Relaxed structures from a DFT study of CH3CH2C(C)(O)CHCHC adsorbed on Rh(211)

They can include metastable forms and reference structures, such as a clean host or a free molecule. Learned potentials proposed many of the starting structures, and made any amorphous part.

A slab (C7H7ORh72), relaxed in rev-vdW-DF2 with the first 36 atoms held:
87
Lattice="10.4379 0 0 -2.0876 10.227 0 0 0 25" pbc="T T F"
Rh 9.394 0.852 6
Rh 7.307 2.557 6
Rh 5.219 4.261 6
Rh 3.131 5.966 6
Rh 1.044 7.67 6
Rh -1.044 9.375 6
Rh 3.479 0 6.778
Rh 1.392 1.704 6.778
Rh -0.696 3.409 6.778
Rh 7.654 5.114 6.778
Rh 5.567 6.818 6.778
Rh 3.479 8.523 6.778
Rh 5.915 0.852 7.556
Rh 3.827 2.557 7.556
Rh 1.74 4.261 7.556
Rh -0.348 5.966 7.556
Rh 8.002 7.67 7.556
Rh 5.915 9.375 7.556
Rh 0 0 8.334
Rh 8.35 1.704 8.334
Rh 6.263 3.409 8.334
Rh 4.175 5.114 8.334
Rh 2.088 6.818 8.334
Rh 0 8.523 8.334
Rh 2.436 0.852 9.112
Rh 0.348 2.557 9.112
Rh 8.698 4.261 9.112
Rh 6.611 5.966 9.112
Rh 4.523 7.67 9.112
Rh 2.436 9.375 9.112
Rh 6.959 0 9.89
Rh 4.871 1.704 9.89
Rh 2.783 3.409 9.89
Rh 0.696 5.114 9.89
Rh -1.392 6.818 9.89
Rh 6.959 8.523 9.89
Rh 7.298 2.537 10.646
Rh 3.113 5.957 10.642
Rh 1.033 7.656 10.649
Rh -1.04 9.375 10.631
Rh 9.379 0.833 10.652
Rh 5.21 4.249 10.654
Rh 1.371 1.678 11.403
Rh 9.718 3.381 11.398
Rh 7.638 5.093 11.401
Rh 5.55 6.792 11.409
Rh 3.456 8.49 11.411
Rh 1.375 10.203 11.398
Rh 5.894 0.877 12.203
Rh 3.811 2.534 12.166
Rh 1.747 4.236 12.166
Rh -0.345 5.962 12.176
Rh 8.023 7.688 12.158
Rh 5.909 9.377 12.177
Rh 8.341 1.715 13.026
Rh 0.013 8.498 13.027
Rh 8.349 10.221 13.029
Rh 6.239 3.388 13.141
Rh 4.162 5.116 13.148
Rh 2.125 6.812 13.105
Rh 2.392 0.782 13.683
Rh 0.326 2.533 13.696
Rh 8.716 4.231 13.695
Rh 4.541 7.748 13.742
Rh 2.423 9.387 13.707
Rh 6.642 5.991 13.787
Rh 6.93 0 14.421
Rh 0.681 5.085 14.426
Rh 9.032 6.761 14.411
Rh 6.948 8.509 14.412
Rh 4.811 1.618 14.485
Rh 2.675 3.364 14.469
C 5.527 4.601 14.559
C 2.716 5.525 14.652
O 4.212 3.083 15.834
C 3.238 5.963 15.942
C 5.099 4.26 15.971
H 6.773 2.983 16.354
H 7.773 5.293 16.363
H 2.689 6.765 16.451
C 4.302 5.392 16.567
C 6.26 3.81 16.875
C 7.266 4.89 17.258
H 4.593 5.747 17.557
H 5.793 3.383 17.779
H 6.8 5.737 17.783
H 8.039 4.468 17.916

A slab (C7H7ORh72), relaxed in rev-vdW-DF2 with the first 36 atoms held:
87
Lattice="10.4379 0 0 -2.0876 10.227 0 0 0 25" pbc="T T F"
Rh 9.394 0.852 6
Rh 7.307 2.557 6
Rh 5.219 4.261 6
Rh 3.131 5.966 6
Rh 1.044 7.67 6
Rh -1.044 9.375 6
Rh 3.479 0 6.778
Rh 1.392 1.704 6.778
Rh -0.696 3.409 6.778
Rh 7.654 5.114 6.778
Rh 5.567 6.818 6.778
Rh 3.479 8.523 6.778
Rh 5.915 0.852 7.556
Rh 3.827 2.557 7.556
Rh 1.74 4.261 7.556
Rh -0.348 5.966 7.556
Rh 8.002 7.67 7.556
Rh 5.915 9.375 7.556
Rh 0 0 8.334
Rh 8.35 1.704 8.334
Rh 6.263 3.409 8.334
Rh 4.175 5.114 8.334
Rh 2.088 6.818 8.334
Rh 0 8.523 8.334
Rh 2.436 0.852 9.112
Rh 0.348 2.557 9.112
Rh 8.698 4.261 9.112
Rh 6.611 5.966 9.112
Rh 4.523 7.67 9.112
Rh 2.436 9.375 9.112
Rh 6.959 0 9.89
Rh 4.871 1.704 9.89
Rh 2.783 3.409 9.89
Rh 0.696 5.114 9.89
Rh -1.392 6.818 9.89
Rh 6.959 8.523 9.89
Rh 9.376 0.844 10.641
Rh 7.295 2.542 10.648
Rh 5.223 4.261 10.63
Rh 3.118 5.945 10.649
Rh 1.035 7.651 10.645
Rh -1.054 9.363 10.652
Rh 1.375 1.678 11.411
Rh 9.718 3.378 11.412
Rh 7.638 5.09 11.398
Rh 5.546 6.792 11.402
Rh 3.456 8.495 11.399
Rh 1.375 10.207 11.401
Rh 5.916 0.848 12.176
Rh 3.847 2.576 12.158
Rh 1.732 4.263 12.178
Rh -0.369 5.992 12.206
Rh 7.986 7.648 12.168
Rh 5.924 9.348 12.168
Rh 6.275 3.385 13.027
Rh 4.175 5.108 13.031
Rh 2.081 6.826 13.012
Rh 10.431 0.003 13.147
Rh 8.386 1.698 13.094
Rh -0.028 8.505 13.131
Rh 0.365 2.631 13.743
Rh 8.687 4.277 13.708
Rh 6.568 5.897 13.684
Rh 4.505 7.647 13.695
Rh 2.451 9.343 13.699
Rh 2.474 0.877 13.793
Rh 4.858 1.648 14.412
Rh 2.776 3.393 14.413
Rh 0.672 5.11 14.421
Rh 4.853 10.199 14.425
Rh 8.973 6.745 14.486
Rh 6.863 8.481 14.48
C 8.967 0.412 14.637
C -0.722 9.716 14.566
H 1.539 8.148 15.764
C 9.494 0.886 15.911
O 8.413 8.216 15.871
C -1.162 9.399 15.981
H 8.953 1.705 16.401
C 0.122 0.329 16.538
H 0.395 7.011 16.515
C 0.935 7.963 16.671
C -0.012 9.111 16.973
H 0.563 10.05 17.057
H 0.439 0.722 17.507
H 1.634 7.82 17.51
H -0.497 8.943 17.949

A slab (C7H7ORh72), relaxed in rev-vdW-DF2 with the first 36 atoms held:
87
Lattice="10.4379 0 0 -2.0876 10.227 0 0 0 25" pbc="T T F"
Rh 9.394 0.852 6
Rh 7.307 2.557 6
Rh 5.219 4.261 6
Rh 3.131 5.966 6
Rh 1.044 7.67 6
Rh -1.044 9.375 6
Rh 3.479 0 6.778
Rh 1.392 1.704 6.778
Rh -0.696 3.409 6.778
Rh 7.654 5.114 6.778
Rh 5.567 6.818 6.778
Rh 3.479 8.523 6.778
Rh 5.915 0.852 7.556
Rh 3.827 2.557 7.556
Rh 1.74 4.261 7.556
Rh -0.348 5.966 7.556
Rh 8.002 7.67 7.556
Rh 5.915 9.375 7.556
Rh 0 0 8.334
Rh 8.35 1.704 8.334
Rh 6.263 3.409 8.334
Rh 4.175 5.114 8.334
Rh 2.088 6.818 8.334
Rh 0 8.523 8.334
Rh 2.436 0.852 9.112
Rh 0.348 2.557 9.112
Rh 8.698 4.261 9.112
Rh 6.611 5.966 9.112
Rh 4.523 7.67 9.112
Rh 2.436 9.375 9.112
Rh 6.959 0 9.89
Rh 4.871 1.704 9.89
Rh 2.783 3.409 9.89
Rh 0.696 5.114 9.89
Rh -1.392 6.818 9.89
Rh 6.959 8.523 9.89
Rh 9.375 0.85 10.612
Rh 5.215 4.257 10.65
Rh 3.132 5.962 10.646
Rh 1.054 7.65 10.637
Rh -1.035 9.362 10.608
Rh 7.293 2.547 10.653
Rh 1.379 1.684 11.41
Rh 9.72 3.378 11.428
Rh 7.636 5.093 11.398
Rh 5.54 6.801 11.411
Rh 3.447 8.509 11.441
Rh 1.381 10.213 11.421
Rh 5.903 0.85 12.204
Rh 3.823 2.544 12.186
Rh 1.732 4.248 12.174
Rh -0.355 5.967 12.186
Rh 7.99 7.662 12.166
Rh 5.898 9.348 12.178
Rh 10.405 0.019 12.895
Rh 6.265 3.402 13.044
Rh 2.103 6.789 13.019
Rh -0.044 8.487 12.968
Rh 8.344 1.691 13.092
Rh 4.182 5.119 13.055
Rh 8.672 4.31 13.709
Rh 6.582 5.942 13.692
Rh 4.532 7.672 13.731
Rh 0.311 2.568 13.808
Rh 2.352 0.925 13.878
Rh 2.369 9.355 13.88
Rh 4.872 1.716 14.443
Rh 2.776 3.447 14.43
Rh 0.663 5.096 14.419
Rh 9.026 6.791 14.462
Rh 7.032 8.645 14.516
Rh 4.868 10.2 14.458
C 9.231 0.469 14.571
C 0.472 9.333 14.641
C -0.229 1.163 15.416
C 1.13 0.644 15.699
O -1.59 8.435 15.699
C -0.511 9.371 15.823
H 9.813 1.868 16.164
H 1.619 1.243 16.478
H 1.529 7.546 16.511
H 0.012 6.954 17.242
C 0.184 9.127 17.174
C 0.788 7.732 17.305
H 0.975 9.89 17.275
H -0.562 9.311 17.965
H 1.296 7.624 18.274

A slab (C7H7ORh72), relaxed in rev-vdW-DF2 with the first 36 atoms held:
87
Lattice="10.4379 0 0 -2.0876 10.227 0 0 0 25" pbc="T T F"
Rh 9.394 0.852 6
Rh 7.307 2.557 6
Rh 5.219 4.261 6
Rh 3.131 5.966 6
Rh 1.044 7.67 6
Rh -1.044 9.375 6
Rh 3.479 0 6.778
Rh 1.392 1.704 6.778
Rh -0.696 3.409 6.778
Rh 7.654 5.114 6.778
Rh 5.567 6.818 6.778
Rh 3.479 8.523 6.778
Rh 5.915 0.852 7.556
Rh 3.827 2.557 7.556
Rh 1.74 4.261 7.556
Rh -0.348 5.966 7.556
Rh 8.002 7.67 7.556
Rh 5.915 9.375 7.556
Rh 0 0 8.334
Rh 8.35 1.704 8.334
Rh 6.263 3.409 8.334
Rh 4.175 5.114 8.334
Rh 2.088 6.818 8.334
Rh 0 8.523 8.334
Rh 2.436 0.852 9.112
Rh 0.348 2.557 9.112
Rh 8.698 4.261 9.112
Rh 6.611 5.966 9.112
Rh 4.523 7.67 9.112
Rh 2.436 9.375 9.112
Rh 6.959 0 9.89
Rh 4.871 1.704 9.89
Rh 2.783 3.409 9.89
Rh 0.696 5.114 9.89
Rh -1.392 6.818 9.89
Rh 6.959 8.523 9.89
Rh 9.393 0.856 10.647
Rh 5.216 4.239 10.639
Rh 1.027 7.667 10.644
Rh 7.3 2.54 10.663
Rh 3.126 5.957 10.655
Rh -1.058 9.362 10.651
Rh 1.375 1.682 11.398
Rh 9.735 3.402 11.385
Rh 7.635 5.091 11.397
Rh 5.552 6.793 11.401
Rh 3.46 8.504 11.407
Rh 1.362 10.212 11.384
Rh 5.913 0.852 12.186
Rh 3.811 2.578 12.2
Rh 1.724 4.242 12.17
Rh -0.318 5.953 12.2
Rh 8.007 7.674 12.176
Rh 5.922 9.387 12.176
Rh 8.347 1.706 13.043
Rh 6.26 3.417 13.028
Rh 0.024 8.518 13.016
Rh -2.085 10.224 13.037
Rh 4.188 5.088 13.101
Rh 2.066 6.777 13.12
Rh 2.431 0.841 13.694
Rh 0.301 2.513 13.689
Rh 8.691 4.241 13.694
Rh 6.653 5.962 13.706
Rh 2.39 9.397 13.789
Rh 4.525 7.68 13.855
Rh 4.819 1.723 14.426
Rh 9.024 6.774 14.415
Rh 6.997 8.481 14.422
Rh 2.721 3.318 14.479
Rh 0.605 5.068 14.49
C 3.413 6.213 14.515
Rh 4.826 10.186 14.475
C 3.613 8.795 15.264
O 2.12 4.788 15.887
C 3.114 5.86 15.942
H 4.759 4.482 16.031
C 2.892 8.345 16.427
H 5.137 6.103 16.646
C 4.373 5.306 16.661
C 2.584 7.05 16.704
H 2.502 9.128 17.089
H 1.95 6.815 17.563
H 3.313 4.057 18.093
C 4.112 4.813 18.08
H 5.023 4.353 18.487
H 3.823 5.633 18.754

A slab (C7H7ORh72), relaxed in rev-vdW-DF2 with the first 36 atoms held:
87
Lattice="10.4379 0 0 -2.0876 10.227 0 0 0 25" pbc="T T F"
Rh 9.394 0.852 6
Rh 7.307 2.557 6
Rh 5.219 4.261 6
Rh 3.131 5.966 6
Rh 1.044 7.67 6
Rh -1.044 9.375 6
Rh 3.479 0 6.778
Rh 1.392 1.704 6.778
Rh -0.696 3.409 6.778
Rh 7.654 5.114 6.778
Rh 5.567 6.818 6.778
Rh 3.479 8.523 6.778
Rh 5.915 0.852 7.556
Rh 3.827 2.557 7.556
Rh 1.74 4.261 7.556
Rh -0.348 5.966 7.556
Rh 8.002 7.67 7.556
Rh 5.915 9.375 7.556
Rh 0 0 8.334
Rh 8.35 1.704 8.334
Rh 6.263 3.409 8.334
Rh 4.175 5.114 8.334
Rh 2.088 6.818 8.334
Rh 0 8.523 8.334
Rh 2.436 0.852 9.112
Rh 0.348 2.557 9.112
Rh 8.698 4.261 9.112
Rh 6.611 5.966 9.112
Rh 4.523 7.67 9.112
Rh 2.436 9.375 9.112
Rh 6.959 0 9.89
Rh 4.871 1.704 9.89
Rh 2.783 3.409 9.89
Rh 0.696 5.114 9.89
Rh -1.392 6.818 9.89
Rh 6.959 8.523 9.89
Rh 9.391 0.841 10.648
Rh 7.308 2.531 10.63
Rh 5.207 4.247 10.632
Rh 3.109 5.96 10.627
Rh 1.027 7.662 10.636
Rh -1.044 9.377 10.637
Rh 1.378 1.682 11.408
Rh 9.725 3.382 11.409
Rh 7.635 5.094 11.401
Rh 5.539 6.795 11.432
Rh 3.471 8.491 11.436
Rh 1.381 10.204 11.402
Rh 5.915 0.863 12.18
Rh 3.813 2.541 12.189
Rh 1.734 4.237 12.174
Rh -0.354 5.963 12.169
Rh 8.008 7.683 12.165
Rh 5.909 9.361 12.184
Rh 0.004 0.003 13.043
Rh 8.358 1.705 13.029
Rh 6.26 3.378 13.046
Rh 0.004 8.519 13.023
Rh 4.138 5.132 13.07
Rh 2.098 6.851 13.05
Rh 2.417 0.833 13.712
Rh 0.363 2.534 13.707
Rh 8.704 4.225 13.69
Rh 2.418 9.399 13.706
Rh 6.639 5.944 13.811
Rh 4.541 7.691 13.842
Rh 6.936 0 14.416
Rh 0.659 5.114 14.432
Rh 9.012 6.765 14.396
Rh 6.964 8.502 14.411
Rh 4.832 1.624 14.452
C 5.46 4.488 14.469
C 2.627 5.582 14.542
Rh 2.794 3.433 14.617
C 4.875 3.955 15.672
O 4.284 6.915 15.693
C 3.258 5.962 15.864
H 5.456 3.217 16.252
C 3.743 4.554 16.286
H 0.338 5.569 16.413
H 1.938 7.514 16.49
C 2.271 6.545 16.896
H 3.464 4.194 17.282
C 1.068 5.687 17.265
H 1.331 4.678 17.611
H 2.868 6.761 17.798
H 0.47 6.176 18.049
